Relaxed structures: Fm-3m Ag(100) on P-3m1 SrZn2As2(10-11)

8 cells of Ag(100) on 2 of SrZn2As2(10-11), with [001] along [1-210]; the film is strained by +2.9% and −0.7% in the plane and −1.4% along its normal. The learned potential PET-MAD placed the film on the substrate, for up to three pairs of terminations. DFT then relaxed up to 6 Å on each side of the interface, with the rest of the substrate held and the rest of the film rigid, and the same atoms of each slab alone.

The interface (Ag48As28Sr14Zn28), relaxed in r2SCAN+rVV10:
118
Lattice="4.2022 0 0 0 16.2186 0 0 0 46.08" pbc="T T F"
Zn 4.199 2.88 6.709
Zn 2.098 10.989 6.709
As 2.097 4.111 6.863
As 4.198 12.22 6.863
Sr 4.194 6.382 7.046
Sr 2.092 14.491 7.046
As 4.194 0.538 7.244
As 2.093 8.647 7.244
Zn 2.095 1.651 8.167
Zn 4.196 9.76 8.167
Zn 2.102 4.517 9.382
Zn 0.001 12.626 9.382
As 4.2 5.735 10.119
As 2.099 13.845 10.119
Sr 2.096 8.035 10.352
Sr 4.197 16.145 10.352
As 2.098 2.232 10.587
As 4.199 10.341 10.587
Zn 0 3.435 11.302
Zn 2.101 11.545 11.302
Zn 0 6.194 12.631
Zn 2.101 14.303 12.631
As 2.101 7.382 13.392
As 0 15.491 13.392
Sr 2.101 1.577 13.593
Sr 0 9.686 13.593
As 0 3.88 13.793
As 2.101 11.99 13.793
Zn 2.101 5.069 14.554
Zn 0 13.178 14.554
Zn 2.101 7.827 15.883
Zn 0 15.936 15.883
As 2.101 0.906 16.644
As 0 9.015 16.644
Sr 0 3.21 16.845
Sr 2.101 11.319 16.845
As 2.101 5.514 17.045
As 0 13.623 17.045
Zn 0 6.702 17.806
Zn 2.101 14.811 17.806
Zn 2.101 1.351 19.136
Zn 0 9.46 19.136
As 0 2.539 19.897
As 2.101 10.648 19.897
Sr 2.101 4.843 20.097
Sr 0 12.952 20.097
As 0 7.147 20.297
As 2.101 15.256 20.297
Zn 0 0.226 21.058
Zn 2.101 8.335 21.058
Zn 0 2.984 22.388
Zn 2.101 11.093 22.388
As 2.105 4.175 23.137
As 4.199 12.284 23.137
Sr 0 6.471 23.357
Sr 2.103 14.581 23.357
As 0.02 0.666 23.54
As 2.083 8.775 23.54
Zn 2.127 1.862 24.247
Zn 4.179 9.97 24.246
Zn 2.131 4.697 25.606
Zn 4.176 12.807 25.606
As 0.023 5.857 26.471
As 2.082 13.967 26.472
Sr 0.08 0.047 26.602
Sr 2.026 8.155 26.602
As 2.249 2.325 26.749
As 4.059 10.433 26.747
Zn 0.21 3.534 27.318
Zn 1.897 11.642 27.312
Ag 0.916 5.72 29.211
Ag 1.18 13.828 29.213
Ag 1.017 1.68 29.385
Ag 1.08 9.792 29.383
Ag 3.025 3.713 29.473
Ag 3.151 7.75 29.493
Ag 3.272 11.823 29.476
Ag 3.148 15.857 29.492
Ag 3.135 1.676 31.429
Ag 0.973 3.737 31.384
Ag 3.077 5.717 31.406
Ag 1.042 7.726 31.368
Ag 3.164 9.785 31.43
Ag 1.123 11.845 31.386
Ag 3.222 13.826 31.408
Ag 1.054 15.835 31.368
Ag 1.042 1.671 33.417
Ag 3.123 3.699 33.439
Ag 1.02 5.731 33.432
Ag 3.15 7.746 33.428
Ag 1.055 9.78 33.418
Ag 3.176 11.808 33.44
Ag 1.078 13.841 33.432
Ag 3.149 15.856 33.428
Ag 3.15 1.671 35.469
Ag 1.049 3.698 35.469
Ag 3.15 5.726 35.469
Ag 1.049 7.753 35.469
Ag 3.15 9.78 35.469
Ag 1.049 11.807 35.469
Ag 3.15 13.835 35.469
Ag 1.049 15.862 35.469
Ag 1.044 1.67 37.491
Ag 3.146 3.697 37.491
Ag 1.044 5.725 37.491
Ag 3.146 7.752 37.491
Ag 1.044 9.779 37.491
Ag 3.146 11.807 37.491
Ag 1.044 13.834 37.491
Ag 3.146 15.861 37.491
Ag 3.145 1.671 39.466
Ag 1.044 3.699 39.466
Ag 3.145 5.726 39.466
Ag 1.044 7.753 39.466
Ag 3.145 9.781 39.466
Ag 1.044 11.808 39.466
Ag 3.145 13.835 39.466
Ag 1.044 15.862 39.466

The strained slab of Fm-3m Ag(100) alone (Ag48), relaxed in r2SCAN+rVV10:
48
Lattice="4.2022 0 0 0 16.2186 0 0 0 23.04" pbc="T T F"
Ag 1.047 1.657 6.516
Ag 3.148 3.684 6.516
Ag 1.047 5.711 6.516
Ag 3.148 7.738 6.516
Ag 1.047 9.766 6.516
Ag 3.148 11.793 6.516
Ag 1.047 13.82 6.516
Ag 3.148 15.848 6.516
Ag 3.148 1.655 8.492
Ag 1.047 3.683 8.492
Ag 3.148 5.71 8.492
Ag 1.047 7.737 8.492
Ag 3.148 9.765 8.492
Ag 1.047 11.792 8.492
Ag 3.148 13.819 8.492
Ag 1.047 15.847 8.492
Ag 1.049 1.655 10.513
Ag 3.15 3.682 10.513
Ag 1.049 5.71 10.513
Ag 3.15 7.737 10.513
Ag 1.049 9.764 10.513
Ag 3.15 11.792 10.513
Ag 1.049 13.819 10.513
Ag 3.15 15.846 10.513
Ag 3.152 1.655 12.527
Ag 1.051 3.682 12.527
Ag 3.152 5.71 12.527
Ag 1.051 7.737 12.527
Ag 3.152 9.764 12.527
Ag 1.051 11.791 12.527
Ag 3.152 13.819 12.527
Ag 1.051 15.846 12.527
Ag 1.046 1.654 14.548
Ag 3.147 3.681 14.548
Ag 1.046 5.709 14.548
Ag 3.147 7.736 14.548
Ag 1.046 9.763 14.548
Ag 3.147 11.791 14.548
Ag 1.046 13.818 14.548
Ag 3.147 15.845 14.548
Ag 3.147 1.655 16.524
Ag 1.046 3.683 16.524
Ag 3.147 5.71 16.524
Ag 1.046 7.737 16.524
Ag 3.147 9.765 16.524
Ag 1.046 11.792 16.524
Ag 3.147 13.819 16.524
Ag 1.046 15.847 16.524
